Relaxed structures: amorphous Ge78Si22 oxide

A learned potential made each cell by melting and quenching, and DFT then relaxed it at 0 K.

A cell of the glass, with its volume free (Ge26O66Si7), relaxed in r2SCAN+rVV10:
99
Lattice="11.6955 0 0 0 11.6955 0 0 0 11.6955" pbc="T T T"
O 6.331 9.158 0.048
O 6.427 0.254 0.152
O 6.192 6.152 0.212
O 10.872 9.131 0.216
O 10.631 0.157 0.381
O 8.932 2.145 0.402
Ge 9.254 6.341 0.626
Ge 0.891 9.032 0.641
Si 10.471 1.736 0.65
O 4.184 4.143 0.738
Ge 0.552 5.948 0.742
O 2.398 1.931 0.812
O 8.622 4.741 0.756
Si 7.933 3.309 0.907
O 4.12 7.878 0.903
O 1.433 4.485 1.066
O 1.417 7.418 1.083
O 8.346 7.692 1.252
O 10.728 6.16 1.571
Ge 5.584 0.073 1.68
Ge 3.702 2.727 1.677
O 4.314 10.582 1.662
O 1.284 10.127 1.948
O 4.981 1.636 2.103
O 10.916 2.122 2.168
Ge 4.495 8.936 2.268
O 7.454 3.01 2.427
Ge 7.582 7.708 2.824
O 6.703 11.135 2.847
O 6.017 8.469 2.989
O 7.292 5.996 3.096
O 3.08 3.221 3.217
O 9.132 0.261 3.334
O 3.314 8.853 3.558
Ge 1.693 9.525 3.552
Ge 10.179 1.638 3.665
O 1.606 5.66 3.751
O 4.514 5.64 3.859
O 0.581 8.221 3.891
O 8.741 8.43 3.909
Si 7.592 2.856 4.045
Si 7.672 11.673 4.015
Ge 3.046 4.708 4.086
O 9.207 2.934 4.352
Ge 6.181 5.536 4.37
O 7.092 1.391 4.55
O 11.415 1.083 4.72
O 6.659 3.922 4.813
O 1.44 10.677 4.846
Ge 1.083 6.903 4.892
O 7.829 10.551 5.176
Si 8.899 9.312 5.274
O 10.384 9.968 5.389
Ge 11.598 11.227 5.507
O 6.515 6.721 5.606
O 2.878 4.226 5.747
O 11.398 6.618 5.908
O 2.411 7.301 5.981
O 8.986 5.408 6.219
O 11.594 3.83 6.411
O 8.609 8.328 6.554
Ge 7.897 6.719 6.678
Ge 10.653 5.293 6.763
Ge 1.611 3.823 6.879
O 11.637 0.122 7.141
O 4.499 6.108 7.405
O 2.2 2.297 7.464
Ge 2.81 6.532 7.503
O 1.718 5.222 7.941
O 6.431 1.972 8.049
O 1.378 9.971 8.186
O 7.25 6.373 8.274
O 10.503 5.523 8.484
Si 0.425 11.239 8.563
Ge 5.579 6.194 8.769
Ge 5.588 0.87 8.905
O 2.674 7.585 8.885
Ge 2.428 1.821 9.127
O 11.523 7.853 9.221
Ge 1.386 8.649 9.314
O 6.091 10.932 9.338
O 10.879 10.721 9.45
O 1.186 0.654 9.462
O 3.934 0.991 9.464
O 5.181 4.757 9.714
Si 10.887 6.45 9.743
O 5.213 7.628 9.731
O 2.17 3.255 10.098
O 9.543 6.705 10.634
O 0.288 5.724 10.705
O 8.56 10.33 10.659
O 1.75 9.411 10.857
Ge 6.872 10.561 10.868
Ge 10.226 10.52 11.042
O 11.444 2.599 11.376
Ge 5.536 4.582 11.418
Ge 5.436 7.686 11.45
O 6.652 3.269 11.608
Ge 1.386 3.108 11.662

A cell of the glass, with its volume free (Ge26O68Si8), relaxed in r2SCAN+rVV10:
102
Lattice="11.5958 0 0 0 11.5958 0 0 0 11.5958" pbc="T T T"
Si 6.428 0.429 0.353
O 8.936 9.436 0.396
O 3.13 10.154 0.538
O 9.215 3.284 0.563
O 4.39 4.919 0.601
O 11.22 7.724 0.585
O 5.984 10.491 0.601
Ge 4.675 9.359 0.709
Ge 11.391 0.378 0.764
O 2.685 2.763 0.763
O 5.237 1.431 0.915
O 7.771 0.875 1.168
O 1.457 0.366 1.426
Ge 8.309 2.442 1.784
Si 2.227 10.588 1.81
O 10.11 0.015 1.927
Ge 1.509 2.754 2.046
Ge 9.178 10.114 2.01
O 11.449 2.039 2.133
O 6.866 3.376 2.101
O 0.996 4.449 2.125
Ge 11.563 8.236 2.248
Ge 4.483 5.289 2.333
O 4.709 8.575 2.279
O 1.275 9.376 2.275
Ge 5.431 2.399 2.395
O 3.094 6.295 2.663
O 7.699 10.408 2.849
O 10.146 8.983 2.95
O 4.319 3.64 2.952
O 5.834 6.1 3.071
O 3.215 10.852 3.091
Ge 1.555 5.688 3.22
O 0.372 6.946 3.33
O 9.027 2.307 3.365
O 2.164 2.24 3.591
Ge 4.03 9.407 3.68
O 5.672 1.308 3.753
Ge 10.639 1.811 3.762
O 7.617 7.945 4.203
Ge 7.147 9.633 4.293
O 10.579 0.29 4.644
Ge 6.531 6.629 4.587
O 2.934 8.402 4.617
O 5.435 9.863 4.577
O 11.401 2.977 4.841
O 1.801 4.973 4.8
Ge 1.556 3.246 4.911
O 7.433 5.301 5.27
O 0.702 10.053 5.288
Ge 5.933 1.793 5.42
O 7.768 10.538 5.652
O 7.553 2.45 5.898
O 5.202 3.37 5.875
O 5.51 7.296 5.877
Ge 1.884 8.933 5.909
Si 11.348 11.22 5.909
O 2.484 2.749 6.282
Ge 6.816 4.018 6.306
O 5.587 0.391 6.384
O 0.567 0.804 6.668
O 1.117 7.599 6.748
Si 6.754 10.952 6.869
O 2.918 9.767 7.034
O 10.389 10.532 7.048
Si 5.969 7.964 7.304
O 6.062 9.58 7.396
Ge 1.772 1.732 7.496
O 9.654 5.255 7.61
O 7.47 7.434 7.669
O 6.879 4.657 7.942
O 7.635 0.138 7.962
O 2.394 5.338 7.988
O 3.017 0.757 8.208
Ge 8.092 5.906 8.202
Ge 1.472 6.809 8.271
O 4.866 7.483 8.39
Ge 2.578 10.692 8.486
O 1.167 2.841 8.707
Ge 10.752 10.402 8.755
O 0.877 10.754 8.936
Si 10.302 5.422 9.136
O 0.019 6.338 9.085
Ge 2.258 4.115 9.234
Si 8.188 0.6 9.394
O 2.275 7.846 9.435
O 8.758 2.128 9.529
O 10.485 8.814 9.496
O 3.836 10.085 9.53
Ge 3.952 8.33 9.601
O 9.531 11.293 9.671
O 8.909 6.08 9.785
O 10.71 4.085 9.938
O 3.766 3.462 9.97
O 6.912 0.478 10.398
Ge 9.954 2.719 10.677
O 1.946 4.842 10.842
O 11.221 1.569 11.078
O 4.757 8.062 11.13
Ge 10.491 9.028 11.238
Si 3.255 4.014 11.452
O 11.542 10.419 11.508

A cell of the glass, with its volume free (Ge26O66Si7), relaxed in r2SCAN+rVV10:
99
Lattice="11.3249 0 0 0 11.3249 0 0 0 11.3249" pbc="T T T"
O 2.783 9.415 0.14
O 9.386 8.665 0.181
O 10.338 2.354 0.309
O 8.389 4.12 0.271
O 5.4 4.505 0.274
O 1.909 2.918 0.391
O 0.61 7.523 0.353
O 4.986 10.034 0.548
Ge 10.257 7.143 0.591
O 9.455 11.22 0.619
O 6.899 0.769 0.724
O 11.187 4.954 0.741
O 7.209 6.983 0.686
Ge 1.601 4.557 0.93
Ge 4.034 8.308 0.991
Si 10.269 1.097 1.312
O 0.458 0.518 1.411
O 3.142 0.487 1.444
Ge 1.819 1.585 1.538
Ge 6.236 10.771 1.659
O 2.679 7.696 1.931
O 7.455 9.577 2.014
Ge 6.889 7.902 2.127
O 9.678 6.7 2.19
O 5.166 8.1 2.323
O 2.158 5.143 2.48
O 9.757 1.388 2.818
O 1.484 2.521 2.953
Si 2.177 6.672 3.044
O 7.126 2.22 3.07
O 5.404 11.313 3.096
O 4.318 2.847 3.191
O 0.678 7.08 3.526
Ge 5.548 1.656 3.621
Ge 10.55 6.134 3.626
O 7.281 7.062 3.587
O 10.903 4.432 3.895
Ge 8.479 1.619 3.975
O 3.1 6.771 4.365
O 5.375 5.085 4.509
O 2.803 0.632 4.617
Ge 1.897 2.144 4.581
O 7.866 0.151 4.741
Ge 4.47 3.587 4.894
O 9.629 6.491 5.066
Ge 8.102 7.324 5.096
O 8.964 2.771 5.192
O 8.593 8.989 5.218
O 3.329 9.329 5.166
O 5.444 2.132 5.343
Ge 10.564 3.447 5.332
O 0.363 2.093 5.422
O 2.751 3.456 5.367
Si 3.155 7.778 5.625
Si 2.603 10.699 5.633
O 1.006 10.406 5.676
Si 8.397 10.453 5.887
Ge 5.465 5.941 6.037
O 7.097 6.545 6.33
O 9.74 11.178 6.436
O 4.472 7.307 6.461
O 1.806 7.546 6.482
O 4.573 4.451 6.734
O 10.63 4.274 6.845
Ge 11.285 10.716 7.038
O 7.392 10.195 7.134
O 3.155 11.085 7.118
O 11.01 9.119 7.739
Ge 0.808 7.787 7.871
O 0.657 0.687 8.007
Ge 3.329 4.056 8.016
O 1.693 4.642 7.998
O 3.214 2.331 8.239
Si 0.075 4.805 8.156
O 11.145 6.414 8.247
Ge 2.402 0.784 8.331
Ge 7.577 9.96 8.842
O 4.305 4.971 9.131
O 1.892 8.162 9.2
O 7.327 8.281 9.286
O 10.754 4.031 9.441
O 6.364 11.04 9.449
O 9.124 10.439 9.476
O 7.026 5.582 9.599
O 6.857 2.65 9.817
O 2.476 11.261 9.848
Ge 7.798 6.983 10.352
Ge 6.25 1.142 10.45
O 4.54 1.258 10.64
O 9.467 6.327 10.553
O 0.117 10.059 10.553
Ge 6.888 4.192 10.682
Ge 1.303 8.81 10.706
Ge 4.213 5.547 10.771
Si 9.858 10.088 10.884
O 4.545 7.261 10.979
Ge 10.062 3.975 11.055
O 2.5 5.461 11.079
Ge 3.614 11.167 11.201

A cell of the glass, with its volume free (Ge26O66Si7), relaxed in r2SCAN+rVV10:
99
Lattice="11.5494 0 0 0 11.5494 0 0 0 11.5494" pbc="T T T"
O 3.315 4.874 0.032
O 6.247 5.011 0.124
O 1.363 1.647 0.221
Ge 4.606 10.088 0.236
O 5.294 0.104 0.333
O 11.145 3.745 0.728
O 0.924 6.408 0.729
O 7.032 2.343 0.948
Ge 0.1 7.918 0.981
O 8.675 4.913 1.143
O 1.311 9.127 1.333
Ge 0.904 2.876 1.457
O 7.646 8.609 1.502
O 9.822 10.375 1.597
O 3.875 6.593 1.769
O 4.549 3.486 1.888
O 4.039 9.8 1.868
O 1.931 4.076 2.221
Ge 3.508 4.86 2.226
O 10.423 7.717 2.241
Ge 6.065 2.765 2.338
Ge 9.134 8.93 2.362
Ge 2.482 9.45 2.559
Ge 8.155 4.936 2.793
O 5.788 1.122 2.901
O 0.249 2.051 2.864
O 7.308 6.432 3.019
O 7 3.747 3.38
O 1.757 10.848 3.375
Ge 4.059 7.119 3.471
O 2.7 8.226 3.794
O 3.801 5.429 3.963
O 5.399 8.144 3.956
O 8.393 8.931 3.951
O 9.329 4.73 4.086
Ge 7.09 7.723 4.13
Si 5.392 0.911 4.427
Ge 0.568 2.378 4.548
O 4.088 11.48 4.599
O 2.243 2.739 4.817
Ge 0.827 10.838 4.807
O 8.82 2.24 4.988
O 4.989 2.387 4.986
O 11.242 9.556 5.07
O 6.617 0.302 5.298
O 0.195 0.818 5.29
Si 9.505 3.7 5.336
O 11.125 3.484 5.426
O 9.211 11.038 5.629
Ge 8.193 0.861 5.825
O 7.252 7.28 5.793
Ge 3.542 2.586 5.945
Si 3.589 11.173 6.11
Si 10.15 9.909 6.261
O 1.981 10.634 6.28
O 4.509 9.974 6.597
O 9.391 8.602 6.744
O 9.017 4.217 6.787
O 3.456 1.05 6.865
O 3.751 3.945 6.969
O 6.304 4.807 7.089
Si 7.991 7.877 7.094
O 8.065 1.114 7.536
O 11.017 10.495 7.529
O 7.046 9.003 7.799
Si 5.121 4.013 7.862
Ge 7.87 4.963 7.888
O 5.592 2.455 8.03
O 8.332 6.632 8.034
Ge 5.468 9.653 8.022
Ge 1.102 10.683 8.034
Ge 6.625 1.142 8.5
O 1.828 9.241 8.618
O 5.61 11.256 8.692
O 4.417 8.507 8.786
O 1.361 0.535 9.021
O 4.655 4.82 9.186
O 7.532 4.327 9.488
Si 3.034 8.735 9.603
O 11.052 2.596 9.718
O 1.003 4.885 9.972
O 7.3 1.278 10.088
O 2.613 7.312 10.193
O 9.73 5.232 10.335
Ge 0.368 1.22 10.357
Ge 11.038 4.16 10.572
O 8.407 9.841 10.64
O 10.743 11.509 10.649
O 7.81 7.005 10.669
O 3.236 9.916 10.703
O 4.78 2.579 10.771
Ge 4.887 4.335 10.844
Ge 7.994 5.268 11.03
Ge 1.992 5.907 10.967
O 10.884 8.647 11.121
O 5.728 8.927 11.118
Ge 6.081 1.525 11.295
Ge 7.413 8.528 11.326
Ge 9.974 10.153 11.373

A cell of the glass, with its volume free (Ge26O68Si8), relaxed in r2SCAN+rVV10:
102
Lattice="11.4327 0 0 0 11.4327 0 0 0 11.4327" pbc="T T T"
O 1.653 2.337 0.166
O 9.226 10.208 0.297
Ge 8.131 4.892 0.402
O 8.02 1.408 0.47
Ge 9.643 2.028 0.634
Ge 4.559 7.691 0.614
O 9.43 3.764 0.692
O 4.017 3.87 0.849
O 6.579 4.425 1.027
O 8.686 6.309 1.25
Ge 10.218 7.157 1.262
Ge 2.599 3.03 1.422
O 4.749 6.314 1.647
Si 5.136 4.727 1.675
O 0.278 6.379 1.691
O 7.006 8.671 1.717
O 4.397 9.082 1.735
Ge 8.594 9.54 1.808
O 10.276 1.311 2.115
O 5.202 0.098 2.248
O 9.863 8.485 2.398
Ge 6.125 10.051 2.446
O 3.144 1.785 2.489
O 1.696 4.072 2.488
O 7.75 10.823 2.674
Ge 0.486 5.203 2.968
Si 3.969 0.62 3.18
O 5.146 4.233 3.219
O 10.332 4.591 3.26
Ge 3.551 9.205 3.325
O 2.915 10.797 3.39
Ge 9.699 1.474 3.76
O 2.378 8.082 3.819
O 8.456 2.745 3.863
O 5.261 9.235 3.978
Ge 9.122 4.274 4.472
O 1.029 5.928 4.457
O 4.609 0.972 4.627
O 8.086 5.671 4.639
O 9.306 11.416 4.584
O 11.096 1.973 4.727
O 3.713 6.112 4.731
Ge 4.515 4.574 4.803
Si 2.287 6.838 4.897
O 3.47 3.327 5.394
O 6.959 10.444 5.423
Ge 5.84 9.187 5.749
O 6.553 7.633 5.899
Si 8.337 11.153 5.858
Ge 3.931 1.757 6.033
O 5.804 4.767 5.952
Ge 7.06 5.979 6.039
O 9.736 3.995 6.084
Ge 10.876 2.666 6.317
O 2.063 7.371 6.393
O 4.288 9.571 6.396
O 7.942 1.162 6.501
O 2.554 0.884 6.598
O 1.02 3.165 6.8
O 9.034 10.142 6.904
O 0.211 11.116 6.954
O 10.924 8.179 7.182
O 5.129 1.865 7.318
O 0.27 5.513 7.631
O 7.732 5.737 7.619
Ge 0.83 7.166 7.624
Ge 10.613 9.859 7.564
O 10.258 1.907 7.783
Ge 1.699 0.028 7.864
O 2.792 4.741 7.857
Ge 8.539 1.737 8.035
Si 1.232 4.255 7.977
O 2.223 9.809 8.099
Ge 4.029 9.626 8.185
O 5.884 9.559 8.409
O 7.775 3.199 8.512
Si 7.254 4.701 8.785
O 3.915 7.954 8.813
O 5.636 4.706 8.863
Ge 4.669 1.465 8.984
O 3.946 11.316 8.994
O 8.289 0.459 9.212
Ge 3.955 4.454 9.15
O 1.347 0.979 9.288
O 1.393 7.301 9.27
O 10.684 9.996 9.313
O 0.842 3.601 9.419
O 3.609 2.773 9.523
O 8.214 8.558 9.618
Si 2.897 7.235 9.838
Ge 6.58 9.076 9.935
O 7.933 5.244 10.148
O 5.933 1.688 10.153
Si 0.796 2.174 10.221
O 3.451 5.732 10.225
Ge 9.674 9.123 10.409
Ge 7.22 0.607 10.598
O 10.719 1.767 10.721
O 5.814 7.779 10.846
O 6.515 10.489 11.03
O 10.537 7.762 11.084
O 2.982 7.924 11.318

A cell of the glass, with its volume free (Ge26O66Si7), relaxed in r2SCAN+rVV10:
99
Lattice="11.3623 0 0 0 11.3623 0 0 0 11.3623" pbc="T T T"
Ge 2.742 7.477 0.107
O 2.846 2.503 0.194
O 6.328 1.23 0.323
O 7.194 10.095 0.331
O 8.459 3.389 0.374
O 5.744 4.042 0.439
O 10.653 8.556 0.406
O 2.414 10.739 0.671
O 1.445 6.465 0.791
O 10 5.967 0.893
O 10.049 0.974 1.169
Ge 11.234 7.152 1.201
Si 6.506 11.242 1.235
Si 10.968 2.309 1.313
O 3.719 8.295 1.326
Ge 9.107 4.607 1.473
Si 2.471 2.611 1.758
Ge 3.51 9.971 1.812
O 5.074 10.774 1.83
Ge 6.073 4.675 2.033
O 1.013 2.006 2.085
O 2.548 4.209 2.052
O 10.306 3.542 2.17
O 7.671 5.35 2.196
O 7.542 0.22 2.447
Ge 9.291 0.201 2.549
O 4.754 5.751 2.454
O 9.832 9.924 2.728
O 3.523 1.883 2.758
O 0.067 7.754 2.901
Si 3.312 5.248 2.982
O 5.977 3.308 3.137
O 2.376 6.454 3.394
O 2.908 9.919 3.494
O 9.843 1.295 3.781
Ge 4.567 2.639 3.917
Ge 10.785 9.146 3.991
O 10.762 5.657 4.178
Ge 0.889 6.566 4.341
O 3.637 4.269 4.357
O 0.126 10.588 4.79
O 8.297 5.17 4.899
O 5.044 1.354 4.981
O 1.045 8.227 5.023
O 9.613 8.289 5.001
Ge 2.651 9.082 5.007
O 7.82 2.215 5.097
Si 9.395 1.879 5.213
O 3.825 7.819 5.351
Ge 9.931 4.909 5.541
O 10.267 3.199 5.573
O 1.42 5.585 5.748
O 5.715 3.649 5.932
O 6.139 6.485 5.924
Ge 6.361 1.983 5.995
Ge 2.75 4.549 6.013
Ge 6.943 4.946 5.967
O 2.357 2.895 6.185
O 9.616 0.735 6.332
O 7.71 9.854 6.399
O 2.397 10.089 6.405
Ge 11.063 11.103 6.431
Ge 4.603 6.94 6.639
Ge 9.1 8.824 6.59
O 5.059 10.178 6.811
O 3.82 5.408 7.062
O 10.378 5.582 7.106
O 0.78 0.82 7.208
O 7.854 4.286 7.308
O 10.475 9.68 7.303
O 6.684 1.046 7.402
Ge 6.599 10.648 7.471
O 3.618 1.049 7.619
Ge 2.081 1.881 7.624
O 8.627 7.444 7.551
Ge 3.574 10.653 7.605
O 4.761 7.798 8.143
Si 9.704 6.451 8.311
O 1.755 3.12 8.845
Ge 7.479 4.6 8.975
O 5.999 5.507 9.047
O 10.804 7.331 9.114
O 3.31 10.034 9.193
O 6.626 10.308 9.16
O 8.89 5.545 9.421
O 7.064 2.994 9.527
Ge 5.291 6.99 9.622
O 1.82 0.717 9.746
O 8.867 9.186 9.812
O 0.165 10.26 9.759
Ge 10.583 8.834 10.036
Si 7.339 9.356 10.267
Ge 1.901 10.338 10.302
Ge 1.554 2.291 10.391
O 6.521 7.946 10.396
O 1.784 8.519 10.503
O 3.938 6.508 10.618
O 0.039 2.752 11.152
Ge 6.876 2.801 11.245
